Relaxed surfaces of Rb3Sc7Lu2Te12 (C2/m)

Miller indices refer to the conventional cell with roughly a = 7.4 Å, b = 12.8 Å, c = 15.2 Å, beta = 99.3°. A slab's termination, or an adsorbate's site, needn't be the most stable one. Unless it was free, the lattice is the bulk crystal's, which may come from another functional.

A (001) slab with Lu2Rb2Sc7Te12 beyond the crystal's formula (4 Lu, 5 Rb, 14 Sc and 24 Te atoms), relaxed in PBEsol:
47
Lattice="7.3192 0 0 -3.6593 6.3389 0 0 0 46.0699" pbc="T T F"
Rb 0.042 4.16 8.236
Te 5.994 2.072 10.518
Te 2.529 4.297 10.519
Te -1.205 6.316 10.517
Lu 1.207 2.136 12.017
Sc -2.415 4.226 12.106
Sc 1.209 6.319 12.106
Te 3.67 2.114 13.835
Te 3.655 6.331 13.835
Te -0.005 4.238 13.852
Sc 4.882 0.007 15.485
Sc 1.223 2.11 15.484
Sc 4.874 4.227 15.485
Te 6.088 2.116 17.13
Te 2.445 4.24 17.13
Te -1.212 6.327 17.13
Sc 4.876 0.003 18.828
Sc -2.438 4.224 18.828
Lu 1.223 2.117 18.908
Te 3.627 6.284 20.442
Te 3.725 2.114 20.455
Te -0.032 4.283 20.454
Rb 2.407 0.018 23.035
Rb -1.186 2.096 23.035
Rb 2.44 4.226 23.035
Te 4.815 0 25.615
Te 1.253 2.168 25.628
Te -2.407 4.17 25.616
Sc 3.664 2.111 27.242
Sc 0 4.228 27.242
Lu 3.658 6.336 27.162
Te -1.227 2.126 28.94
Te 2.436 4.213 28.94
Te -1.207 6.337 28.94
Sc -0.002 0.004 30.586
Sc 3.657 2.107 30.585
Sc 0.006 4.226 30.585
Te 4.87 0 32.235
Te 1.225 2.122 32.235
Te -2.433 4.215 32.218
Sc 3.672 2.134 33.964
Sc -0.024 4.226 33.964
Lu -3.646 6.317 34.053
Te 2.546 0.042 35.552
Te -1.233 2.137 35.553
Te 2.351 4.156 35.551
Rb 4.839 4.293 37.834

A (001) slab (4 Lu, 6 Rb, 14 Sc and 24 Te atoms), relaxed in PBEsol:
48
Lattice="7.3192 0 0 -0.0007 12.6777 0 0 0 30.985" pbc="T T F"
Rb 3.7 2.14 8.177
Rb 3.701 6.312 8.177
Rb 3.544 10.565 8.181
Te 2.44 0.062 10.547
Te 6.178 2.044 10.512
Te 2.334 4.226 10.525
Te 6.178 6.407 10.513
Te 2.44 8.39 10.548
Te 6.058 10.564 10.5
Lu 4.897 4.225 12.022
Sc 1.21 2.121 12.147
Sc 1.209 6.331 12.147
Sc 4.899 8.454 12.11
Lu 1.195 10.564 12.067
Sc 4.898 12.675 12.11
Te 3.658 2.104 13.839
Te 3.658 6.348 13.839
Te 3.674 10.564 13.84
Te 7.312 0.013 13.856
Te 0.008 4.226 13.856
Te 7.311 8.438 13.857
Sc 4.88 0 15.492
Sc 1.22 2.116 15.492
Sc 4.879 4.226 15.492
Sc 1.22 6.336 15.493
Sc 4.879 8.451 15.493
Sc 1.219 10.565 15.492
Te 2.447 0.013 17.128
Te 6.101 2.104 17.146
Te 2.432 4.226 17.129
Te 6.101 6.348 17.146
Te 2.447 8.438 17.128
Te 6.084 10.565 17.145
Sc 1.23 2.121 18.838
Sc 1.23 6.331 18.838
Sc 4.86 8.454 18.875
Lu 1.244 10.565 18.918
Sc 4.859 12.675 18.875
Lu 4.862 4.226 18.963
Te 0 0.062 20.437
Te 0 8.39 20.438
Te 3.581 2.045 20.472
Te 0.105 4.226 20.46
Te 3.581 6.407 20.473
Te 3.7 10.565 20.485
Rb 6.058 2.139 22.808
Rb 6.058 6.312 22.808
Rb 6.214 10.564 22.804

A (001) slab (4 Lu, 6 Rb, 14 Sc and 24 Te atoms), relaxed in PBEsol:
48
Lattice="7.3192 0 0 -0.0007 12.6777 0 0 0 30.985" pbc="T T F"
Rb 0.03 3.793 8.057
Rb 3.674 6.298 8.066
Rb 0.116 8.934 8.078
Te 6.193 6.39 10.44
Te 2.453 0.075 10.489
Te 2.398 4.194 10.529
Te 2.501 8.422 10.534
Te 6.093 1.987 10.568
Te 5.973 10.615 10.569
Lu 4.915 4.225 12.034
Lu 1.21 10.615 12.026
Sc 4.793 0.001 12.132
Sc 1.211 2.069 12.11
Sc 1.24 6.337 12.119
Sc 4.918 8.441 12.115
Te 0.024 4.23 13.842
Te 3.682 6.347 13.828
Te 0.019 8.437 13.829
Te 7.28 0.013 13.864
Te 3.632 2.121 13.861
Te 3.661 10.547 13.852
Sc 4.843 0.001 15.508
Sc 1.194 2.108 15.507
Sc 4.879 4.226 15.492
Sc 1.246 6.343 15.478
Sc 4.916 8.45 15.477
Sc 1.219 10.565 15.492
Te 2.416 4.222 17.143
Te 6.127 6.33 17.124
Te 2.479 8.439 17.121
Te 6.097 10.582 17.133
Te 2.421 0.015 17.156
Te 6.077 2.104 17.156
Sc 4.841 0.01 18.87
Sc 1.199 2.114 18.866
Sc 1.228 6.382 18.875
Sc 4.966 8.451 18.853
Lu 4.844 4.226 18.951
Lu 1.228 10.514 18.959
Te 3.665 6.465 20.417
Te 3.785 10.514 20.416
Te 7.258 0.029 20.451
Te 3.565 2.061 20.545
Te 0.041 4.257 20.456
Te 7.305 8.377 20.496
Rb 6.084 2.153 22.919
Rb 2.41 4.658 22.928
Rb 2.323 12.195 22.907

A (001) slab with Rb beyond the crystal's formula (2 Lu, 4 Rb, 7 Sc and 12 Te atoms), relaxed in PBEsol:
25
Lattice="7.3192 0 0 -3.6593 6.3389 0 0 0 30.985" pbc="T T F"
Rb 0.004 0.048 8.112
Rb 3.617 2.133 8.112
Te 6.051 2.148 10.526
Te 2.435 4.286 10.527
Te -1.164 6.244 10.508
Sc 4.882 0.017 12.135
Lu 1.234 2.09 12.058
Sc 4.864 4.232 12.136
Te -0.004 4.234 13.839
Te 3.674 2.116 13.853
Te 3.65 6.328 13.853
Sc 1.22 2.113 15.492
Sc -2.431 4.231 15.492
Sc 1.212 6.334 15.493
Te 6.085 2.11 17.132
Te 2.45 4.237 17.132
Te -1.215 6.331 17.146
Sc 4.877 4.209 18.85
Sc 1.236 6.333 18.849
Lu 1.207 2.136 18.927
Te 3.709 2.079 20.458
Te -0.055 4.321 20.477
Te 3.665 6.28 20.458
Rb -1.176 2.093 22.872
Rb 2.436 4.179 22.872

A (001) slab with Lu4Rb2Sc14Te24 beyond the crystal's formula (8 Lu, 8 Rb, 28 Sc and 48 Te atoms), relaxed in PBEsol:
92
Lattice="7.3192 0 0 -0.0007 12.6777 0 0 0 46.0699" pbc="T T F"
Rb 7.249 4.223 8.138
Te 2.481 0.076 10.501
Te 6.133 2.01 10.529
Te 2.407 4.225 10.525
Te 6.133 6.439 10.529
Te 2.48 8.375 10.502
Te 6.003 10.564 10.501
Lu 1.21 10.564 11.941
Lu 4.911 4.224 12.007
Sc 1.24 2.089 12.065
Sc 1.24 6.361 12.066
Sc 4.855 8.488 12.053
Sc 4.856 12.639 12.053
Te 7.309 0.005 13.837
Te 3.663 2.1 13.843
Te 0.033 4.225 13.843
Te 3.663 6.349 13.843
Te 7.309 8.445 13.837
Te 3.652 10.564 13.848
Sc 1.226 2.103 15.495
Sc 4.891 4.225 15.489
Sc 1.225 6.347 15.494
Sc 4.88 8.456 15.496
Sc 1.207 10.564 15.491
Sc 4.878 12.671 15.497
Te 2.446 0.006 17.137
Te 6.11 2.097 17.135
Te 2.431 4.226 17.131
Te 6.109 6.352 17.135
Te 2.447 8.443 17.137
Te 6.084 10.564 17.141
Sc 4.874 0 18.828
Sc 1.225 2.115 18.824
Sc 1.219 6.338 18.825
Sc 4.88 8.453 18.829
Lu 4.885 4.222 18.908
Lu 1.219 10.56 18.915
Te 7.287 0.059 20.443
Te 3.628 6.393 20.443
Te 3.628 2.057 20.455
Te 0.068 4.225 20.454
Te 7.286 8.391 20.456
Te 3.725 10.564 20.457
Rb 6.099 2.114 23.035
Rb 2.472 4.245 23.035
Rb 6.067 6.318 23.035
Rb 2.44 8.45 23.035
Rb 6.132 10.583 23.035
Rb 2.406 12.659 23.035
Te 4.814 0 25.613
Te 1.253 2.172 25.614
Te 4.911 4.171 25.627
Te 1.151 6.339 25.616
Te 4.911 8.506 25.614
Te 1.252 10.505 25.626
Lu 0.001 0.004 27.155
Sc 3.659 2.111 27.241
Sc 0.001 4.226 27.245
Lu 3.654 6.342 27.162
Sc 7.314 8.449 27.246
Sc 3.665 10.564 27.242
Te 2.455 0 28.929
Te 6.092 2.121 28.933
Te 2.43 4.212 28.935
Te 6.108 6.338 28.939
Te 2.429 8.467 28.935
Te 6.093 10.558 28.933
Sc 0.012 0 30.579
Sc 3.659 2.108 30.574
Sc 7.314 4.217 30.576
Sc 3.648 6.339 30.581
Sc 7.313 8.461 30.575
Sc 3.66 10.57 30.573
Te 4.887 0 32.222
Te 1.23 2.119 32.233
Te 4.876 4.214 32.227
Te 1.187 6.339 32.226
Te 4.876 8.464 32.227
Te 1.23 10.559 32.232
Sc 3.684 2.076 34.017
Sc 7.299 4.203 34.004
Sc 7.299 8.475 34.005
Sc 3.683 10.603 34.017
Lu 0.01 -0.001 34.129
Lu 3.628 6.339 34.063
Te 2.406 4.125 35.541
Te 6.132 6.339 35.545
Te 2.406 8.554 35.541
Te 2.536 0 35.569
Te 6.06 2.189 35.568
Te 6.058 10.488 35.569
Rb 1.29 6.34 37.932

A (001) slab with Rb4 beyond the crystal's formula (4 Lu, 10 Rb, 14 Sc and 24 Te atoms), relaxed in PBEsol:
52
Lattice="7.3192 0 0 -0.0007 12.6777 0 0 0 30.985" pbc="T T F"
Rb 0.01 12.666 7.93
Rb 3.669 2.284 8.022
Rb 3.642 10.44 8.014
Rb 7.282 4.334 8.091
Rb 0.026 8.383 8.084
Te 2.483 0.053 10.488
Te 6.138 2.064 10.513
Te 2.381 4.266 10.535
Te 6.08 6.399 10.548
Te 2.489 8.347 10.52
Te 6.049 10.563 10.511
Lu 1.243 10.549 12.048
Sc 4.882 -0.001 12.128
Sc 1.234 2.116 12.126
Lu 4.873 4.22 12.079
Sc 1.197 6.345 12.147
Sc 4.874 8.465 12.149
Te 0.005 0.004 13.828
Te 3.658 2.093 13.846
Te 3.673 10.571 13.849
Te 0.014 4.222 13.853
Te 3.644 6.353 13.859
Te 7.305 8.45 13.855
Sc 1.226 2.105 15.485
Sc 4.879 4.226 15.492
Sc 1.213 6.346 15.5
Sc 4.864 8.454 15.5
Sc 1.219 10.565 15.492
Sc 4.894 12.675 15.485
Te 2.454 0.001 17.13
Te 6.115 2.098 17.126
Te 2.426 4.23 17.132
Te 6.101 6.358 17.139
Te 6.085 10.558 17.136
Te 2.435 8.447 17.157
Sc 1.243 2.107 18.838
Sc 4.884 12.664 18.836
Lu 4.886 4.231 18.906
Sc 1.205 6.335 18.859
Sc 4.876 8.453 18.856
Lu 1.196 10.58 18.937
Te 3.679 2.052 20.437
Te 0.059 4.185 20.45
Te 7.27 0.105 20.465
Te 3.621 6.387 20.472
Te 7.275 8.398 20.497
Te 3.71 10.566 20.474
Rb 2.414 0.068 22.901
Rb 2.477 4.118 22.894
Rb 6.09 6.167 22.963
Rb 6.116 10.689 22.971
Rb 2.429 8.463 23.055
